Relaxed surfaces of In2C3N6 (R-3c)

Miller indices refer to the conventional cell with roughly a = 6.0 Å, c = 28.7 Å. A slab's termination, or an adsorbate's site, needn't be the most stable one. Unless it was free, the lattice is the bulk crystal's, which may come from another functional.

A (01-12) slab (18 C, 12 In and 36 N atoms), relaxed in r2SCAN+rVV10:
66
Lattice="6.0487 0 0 0 10.2552 0 0 0 28.2373" pbc="T T F"
N 3.575 4.463 7.28
N 5.498 9.591 7.28
C 5.16 0.385 7.766
C 3.913 5.512 7.766
N 4.884 1.498 8.26
N 4.189 6.625 8.26
In 3.139 2.754 8.468
In 5.934 7.881 8.468
N 1.835 1.148 9.142
N 1.219 3.835 9.104
C 1.158 5.05 9.116
N 1.189 6.276 9.142
N 1.805 8.962 9.104
C 1.867 10.178 9.116
In 0.037 2.206 10.018
In 2.987 7.333 10.018
N 4.233 3.387 10.27
N 4.84 8.514 10.27
C 3.958 4.467 10.768
C 5.115 9.595 10.768
N 5.432 0.422 11.229
N 3.641 5.55 11.229
N 0.716 2.686 12.079
N 2.308 7.813 12.079
C 0.957 3.759 12.608
C 2.067 8.887 12.608
N 1.176 4.817 13.181
N 1.849 9.944 13.181
In 0.008 0.906 13.284
In 3.017 6.034 13.284
N 4.238 2.016 14.004
N 4.835 7.144 14.004
C 4.211 3.232 14.119
C 4.862 8.359 14.119
N 4.238 4.447 14.233
N 4.835 9.575 14.233
In 3.017 0.43 14.953
In 0.008 5.558 14.953
N 1.176 1.647 15.056
N 1.849 6.774 15.056
C 0.957 2.704 15.629
C 2.067 7.832 15.629
N 0.716 3.778 16.159
N 2.308 8.906 16.159
N 3.641 0.914 17.008
N 5.432 6.041 17.008
C 3.958 1.997 17.469
C 5.115 7.124 17.469
N 4.233 3.077 17.967
N 4.84 8.204 17.967
In 0.037 4.258 18.22
In 2.987 9.385 18.22
N 1.189 0.188 19.095
C 1.158 1.414 19.121
N 1.219 2.629 19.134
N 1.835 5.316 19.095
C 1.867 6.541 19.121
N 1.805 7.756 19.134
In 3.139 3.71 19.769
In 5.934 8.838 19.769
N 4.884 4.966 19.977
N 4.189 10.094 19.977
C 3.913 0.951 20.472
C 5.16 6.079 20.472
N 3.575 2.001 20.957
N 5.498 7.128 20.957

A (11-20) slab (24 C, 16 In and 48 N atoms), relaxed in r2SCAN+rVV10:
88
Lattice="10.2552 0 0 -3.5676 9.8504 0 0 0 25.8293" pbc="T T F"
N 3.354 1.727 7.232
N -0.01 3.199 7.232
N -1.324 7.198 7.196
N 1.1 7.578 7.196
C -0.112 7.388 7.252
C 2.38 1.097 7.56
C 0.964 3.828 7.56
N 1.343 0.483 7.883
N 2.001 4.442 7.883
In 2.426 6.509 8.361
In -2.65 8.267 8.361
In -0.489 1.548 8.467
In 3.833 3.377 8.467
N 4.451 5.48 8.599
N 5.58 9.295 8.599
C 5.503 5.965 9.04
C 4.528 8.811 9.04
N 6.526 6.487 9.436
N 3.505 8.289 9.436
C 6.799 2.463 9.505
N 8.023 2.435 9.555
N 5.576 2.49 9.555
N 1.485 6.455 10.343
N -1.709 8.32 10.343
N 0.467 2.271 10.351
C 1.672 2.463 10.377
N 2.877 2.654 10.351
C 0.42 5.894 10.555
C -0.644 8.882 10.555
N -0.656 5.362 10.771
N 0.433 9.414 10.771
In 4.496 1.619 11.393
In -1.152 3.306 11.393
In 7.755 6.535 11.376
In 2.276 8.24 11.376
N 6.307 0.445 11.976
N 7.292 4.48 11.976
C 7.377 0.953 12.285
C 6.222 3.972 12.285
N 8.426 1.505 12.56
N 5.172 3.421 12.56
N 3.802 7.247 12.587
C 5.016 7.388 12.557
N 6.229 7.529 12.587
N -1.326 7.247 13.242
N 1.102 7.529 13.242
N 3.299 1.505 13.27
N 0.045 3.421 13.27
C -0.112 7.388 13.273
C 2.25 0.953 13.544
C 1.094 3.972 13.544
N 1.18 0.445 13.853
N 2.164 4.48 13.853
In 9.624 1.619 14.436
In 3.975 3.306 14.436
In 2.627 6.535 14.453
In -2.851 8.24 14.453
N 4.471 5.362 15.058
N 5.56 9.414 15.058
C 5.548 5.894 15.274
C 4.484 8.882 15.274
N 5.595 2.271 15.478
C 6.799 2.463 15.453
N 8.004 2.654 15.478
N 6.612 6.455 15.486
N 3.419 8.32 15.486
N 2.895 2.435 16.274
N 0.448 2.49 16.274
C 1.672 2.463 16.324
N 1.398 6.487 16.393
N -1.622 8.289 16.393
C 0.376 5.965 16.79
C -0.599 8.811 16.79
N -0.677 5.48 17.231
N 0.453 9.295 17.231
In 4.639 1.548 17.363
In 8.96 3.377 17.363
In 7.554 6.509 17.468
In 2.477 8.267 17.468
N 6.471 0.483 17.946
N 7.128 4.442 17.946
C 7.507 1.097 18.269
C 6.092 3.828 18.269
N 8.481 1.727 18.597
N 5.118 3.199 18.597
N 3.804 7.198 18.634
C 5.016 7.388 18.578
N 6.228 7.578 18.634

A (10-11) slab (12 C, 8 In and 24 N atoms), relaxed in r2SCAN+rVV10:
44
Lattice="6.0487 0 0 -3.0243 9.7991 0 0 0 24.2557" pbc="T T F"
N -1.426 9.711 6.991
C 1.983 1.056 7.257
N 2.432 2.177 7.364
N 1.878 7.117 7.447
In 3.18 8.66 7.927
C 1.636 6.128 8.099
N 1.408 5.064 8.699
In 3.014 3.558 8.795
C 5.151 1.422 9.31
N 4.961 2.625 9.282
N 5.338 0.215 9.388
N 4.297 5.24 9.635
C -1.987 6.437 9.754
N -2.213 7.634 9.811
In 0.079 4.26 10.33
N 1.858 2.924 10.521
C 1.834 1.772 10.923
N 1.799 0.622 11.325
In 3.021 9.084 11.315
C 0.932 6.816 11.85
N 1.184 8.014 11.82
N 0.648 5.634 11.934
N -0.648 3.231 12.322
N 4.864 0.852 12.436
C 5.117 2.05 12.406
N -1.799 8.244 12.93
In 0.004 9.581 12.94
C -1.834 7.093 13.332
N 4.191 5.942 13.735
In -0.079 4.606 13.925
N 2.213 1.232 14.445
C 1.987 2.429 14.502
N 1.752 3.626 14.621
C 0.898 7.444 14.946
N 0.71 8.651 14.868
N 1.087 6.24 14.973
In 3.035 5.308 15.461
N 4.641 3.801 15.557
C 4.413 2.738 16.157
In 2.868 0.206 16.328
N 4.17 1.748 16.809
N 3.616 6.689 16.892
C -1.983 7.809 16.999
N -1.599 8.954 17.265

A (02-21) slab (24 C, 16 In and 48 N atoms), relaxed in r2SCAN+rVV10:
88
Lattice="6.0487 0 0 -3.0243 19.3634 0 0 0 24.5077" pbc="T T F"
N -1.803 13.26 7.142
N 1.768 15.996 7.13
N 0.475 6.212 7.302
C 0.762 7.364 7.418
C -1.713 12.098 7.419
N 0.959 8.608 7.53
N -1.592 10.872 7.653
In 2.749 9.634 7.806
C 1.279 16.869 7.882
In 3.042 14.729 8.029
N 0.741 17.736 8.505
N 2.444 1.278 8.716
C 2.128 2.418 8.836
N 4.08 8.364 8.828
In 0.111 4.811 8.923
N 1.503 11.039 8.866
N 1.882 3.648 8.954
C 4.139 7.156 9.04
In -0.245 9.733 9.111
C 1.841 12.163 9.232
N 4.254 5.974 9.252
N 2.198 13.279 9.536
N -2.219 15.582 9.844
N 4.872 3.418 9.982
In 0.14 19.076 9.991
C -1.979 16.762 10.097
C 4.973 2.224 10.258
N 1.227 5.989 10.411
N -1.746 17.911 10.408
N 4.984 1.041 10.537
In 3.04 4.645 10.545
C 0.925 7.16 10.571
N 0.582 8.328 10.7
N -0.886 10.665 10.965
C -1.054 11.846 11.223
In 3.01 14.205 11.435
N -1.205 13.018 11.529
N 1.303 17.901 11.562
C 1.254 16.695 11.7
N 2.005 0.872 11.769
N 1.239 15.474 11.833
In -2.897 19.124 11.898
C 2.175 2.059 11.969
N 2.377 3.259 12.139
N 3.671 5.714 12.369
C 3.874 6.914 12.538
In -0.127 9.212 12.61
N 4.043 8.102 12.739
N 1.786 12.863 12.675
C 1.771 11.642 12.807
N 1.722 10.435 12.946
N -1.82 15.318 12.979
In 0.014 14.131 13.073
C -1.97 16.491 13.285
N -2.138 17.671 13.543
N 5.467 0.645 13.808
C 5.123 1.813 13.937
In 3.008 4.328 13.963
N 1.065 7.932 13.971
N 4.821 2.984 14.097
N -1.279 10.425 14.1
C 1.076 6.749 14.25
C -1.046 11.575 14.411
N 1.177 5.555 14.526
In 2.884 9.26 14.517
N -0.805 12.754 14.664
N 0.826 15.057 14.972
N 1.794 2.999 15.256
C 1.183 16.173 15.276
In -2.779 18.604 15.397
C 1.91 1.817 15.467
In -0.111 4.162 15.585
N 4.167 5.326 15.554
N 1.522 17.297 15.642
N 1.968 0.61 15.68
C 3.921 6.555 15.671
N 3.605 7.695 15.792
N 2.284 10.601 16.003
In -0.017 13.607 16.478
C 1.745 11.467 16.626
In 0.275 18.702 16.702
N -1.432 17.464 16.855
N 5.09 0.365 16.978
C 5.287 1.609 17.089
C -1.311 16.238 17.089
N 5.574 2.761 17.206
N 1.257 12.34 17.378
N -1.221 15.076 17.366
